Relaxed point defects in Ba3Ta5O15 (P4/mbm)

Each is one defect in a periodic cell, named by the atoms that it adds and removes. Nearby atoms may have rearranged, and its site needn't be the most stable one. Unless it was free, the lattice is the bulk crystal's, which may come from another functional.

One O vacancy (Ba18O89Ta30), relaxed in r2SCAN:
137
Lattice="0 0 11.9471 12.6367 0 0 0 12.6367 0" pbc="T T T"
Ba 4.236 2.243 0.036
O 0.995 2.574 0.001
Ba 10.601 4.021 0.05
O 3.67 5.354 0.001
Ba 6.357 6.323 0.049
O 12.558 6.508 0.015
O 9.049 7.301 0.015
Ba 2.189 8.483 0.043
O 11.721 9.809 0.039
Ba 8.464 10.502 0.029
Ba 12.614 12.554 0.068
Ta 6.274 0.033 1.991
O 4.312 0.07 1.991
O 1.708 0.758 1.991
Ta 9.941 0.896 1.991
O 11.732 1.87 1.991
O 6.211 1.991 1.991
Ta 0.934 2.759 1.991
O 9.039 2.77 1.991
O 2.763 3.556 1.991
Ta 7.303 3.67 1.991
O 0.028 4.381 1.991
O 5.409 4.541 1.991
Ta 3.535 5.425 1.991
O 8.053 5.468 1.991
O 10.585 5.851 1.991
O 1.891 6.45 1.991
Ta 12.435 6.601 1.991
O 4.516 7.196 1.991
Ta 9.266 7.309 1.991
O 7.22 8.114 1.991
Ta 5.451 9.005 1.991
O 9.719 9.264 1.991
Ta 11.723 9.482 1.991
O 3.649 9.891 1.991
O 0.931 10.583 1.991
O 6.408 10.693 1.991
Ta 2.655 11.625 1.991
O 10.861 11.874 1.991
O 8.25 12.581 1.991
Ba 4.236 2.243 3.946
Ba 10.601 4.021 3.932
Ba 6.357 6.323 3.933
Ba 2.189 8.483 3.939
O 11.721 9.809 3.944
Ba 12.614 12.554 3.914
O 6.295 0.021 3.99
O 9.992 1.008 3.993
O 0.995 2.574 3.982
O 7.276 3.678 3.996
O 3.67 5.354 3.981
O 12.558 6.508 3.967
O 9.049 7.301 3.967
O 5.376 8.942 3.989
Ba 8.464 10.502 3.953
O 2.605 11.599 3.993
O 12.603 4.351 5.891
O 1.967 6.391 5.945
O 10.856 11.74 5.892
Ta 6.304 0.002 5.97
O 4.327 0.08 5.972
O 1.768 0.843 6
Ta 9.939 0.942 5.965
O 11.765 1.783 5.973
O 6.233 1.979 5.996
Ta 0.981 2.665 5.959
O 9.072 2.737 6.005
O 2.763 3.551 5.978
Ta 7.293 3.621 5.974
O 5.446 4.534 5.974
Ta 3.631 5.355 5.966
O 8.081 5.463 5.96
O 10.665 6.191 6.011
Ta 0 6.319 5.966
O 4.542 7.182 5.981
Ta 9.035 7.255 5.968
O 7.205 8.089 5.956
Ta 5.381 9.005 5.966
O 9.889 9.06 5.973
O 3.582 9.871 5.985
Ta 11.68 9.911 5.974
O 6.402 10.666 5.977
O 0.846 10.853 5.969
Ta 2.694 11.653 5.972
O 8.283 12.556 5.983
O 0.101 8.29 6.088
O 6.293 0 7.965
O 10.033 0.907 7.965
Ba 4.192 2.137 7.965
O 0.939 2.655 7.965
O 7.298 3.71 7.965
Ba 10.623 4.091 7.965
O 3.667 5.366 7.965
O 0.01 6.243 7.965
Ba 6.33 6.314 7.965
O 8.954 7.309 7.965
Ba 2.242 8.368 7.965
O 5.382 8.937 7.965
O 11.596 10.049 7.965
Ba 8.446 10.464 7.965
O 2.617 11.62 7.965
Ba -0.001 12.619 7.965
O 0.101 8.29 9.841
O 1.768 0.843 9.929
O 6.233 1.979 9.934
O 9.072 2.737 9.925
O 10.665 6.191 9.919
O 4.542 7.182 9.949
O 3.582 9.871 9.945
O 8.283 12.556 9.946
Ta 6.304 0.002 9.96
O 4.327 0.08 9.958
Ta 9.939 0.942 9.964
O 11.765 1.783 9.956
Ta 0.981 2.665 9.97
O 2.763 3.551 9.952
Ta 7.293 3.621 9.956
O 12.603 4.351 10.039
O 5.446 4.534 9.955
Ta 3.631 5.355 9.963
O 8.081 5.463 9.969
Ta 0 6.319 9.964
O 1.967 6.391 9.985
Ta 9.035 7.255 9.962
O 7.205 8.089 9.974
Ta 5.381 9.005 9.963
O 9.889 9.06 9.956
Ta 11.68 9.911 9.955
O 6.402 10.666 9.952
O 0.846 10.853 9.961
Ta 2.694 11.653 9.958
O 10.856 11.74 10.038
O 6.295 0.021 11.939
O 9.992 1.008 11.937
O 7.276 3.678 11.934
O 5.376 8.942 11.941
O 2.605 11.599 11.936
